Relaxed surfaces of GeNi3 (Pm-3m)

Miller indices refer to the conventional cell with roughly a = 3.5 Å. A slab's termination, or an adsorbate's site, needn't be the most stable one. Unless it was free, the lattice is the bulk crystal's, which may come from another functional.

A (111) slab (4 Ge and 12 Ni atoms), relaxed in RPBE:
16
Lattice="5.1034 0 0 2.5517 4.4196 0 0 0 20.2303" pbc="T T F"
Ge 0 0 6.926
Ni 3.83 2.211 7.033
Ni 6.377 2.211 7.033
Ni 5.103 4.417 7.033
Ni 1.274 0.736 9.078
Ni 3.829 0.736 9.078
Ni 2.552 2.948 9.078
Ge 5.103 2.946 9.07
Ge 2.552 1.473 11.16
Ni 5.103 1.471 11.152
Ni 3.826 3.684 11.152
Ni 6.381 3.684 11.152
Ni 2.552 0.003 13.197
Ni 1.278 2.208 13.197
Ni 3.825 2.208 13.197
Ge 0 0 13.304

A (111) slab with H added as an adsorbate (4 Ge, 1 H and 12 Ni atoms), relaxed in RPBE with the first 8 atoms held:
17
Lattice="5.1034 0 0 2.5517 4.4196 0 0 0 20.2303" pbc="T T F"
Ge 0 0 5.676
Ni 3.83 2.211 5.783
Ni 6.377 2.211 5.783
Ni 5.103 4.417 5.783
Ni 1.274 0.736 7.828
Ni 3.829 0.736 7.828
Ni 2.552 2.948 7.828
Ge 5.103 2.946 7.82
Ge 2.552 1.473 9.9
Ni 5.103 1.477 9.908
Ni 3.831 3.681 9.908
Ni 6.376 3.681 9.908
Ge 0 0 11.995
Ni 2.552 0.013 11.985
Ni 1.287 2.204 11.985
Ni 3.818 2.204 11.986
H 2.552 1.473 12.9

A (111) slab with H added as an adsorbate (4 Ge, 1 H and 12 Ni atoms), relaxed in RPBE with the first 8 atoms held:
17
Lattice="5.1034 0 0 2.5517 4.4196 0 0 0 20.2303" pbc="T T F"
Ge 0 0 5.676
Ni 3.83 2.211 5.783
Ni 6.377 2.211 5.783
Ni 5.103 4.417 5.783
Ni 1.274 0.736 7.828
Ni 3.829 0.736 7.828
Ni 2.552 2.948 7.828
Ge 5.103 2.946 7.82
Ge 2.552 1.473 9.914
Ni 5.103 1.472 9.902
Ni 3.826 3.684 9.902
Ni 6.38 3.684 9.902
Ge 0 0 12.048
Ni 2.552 0.026 11.999
Ni 1.298 2.197 11.999
Ni 3.805 2.197 11.999
H 5.103 2.946 12.737
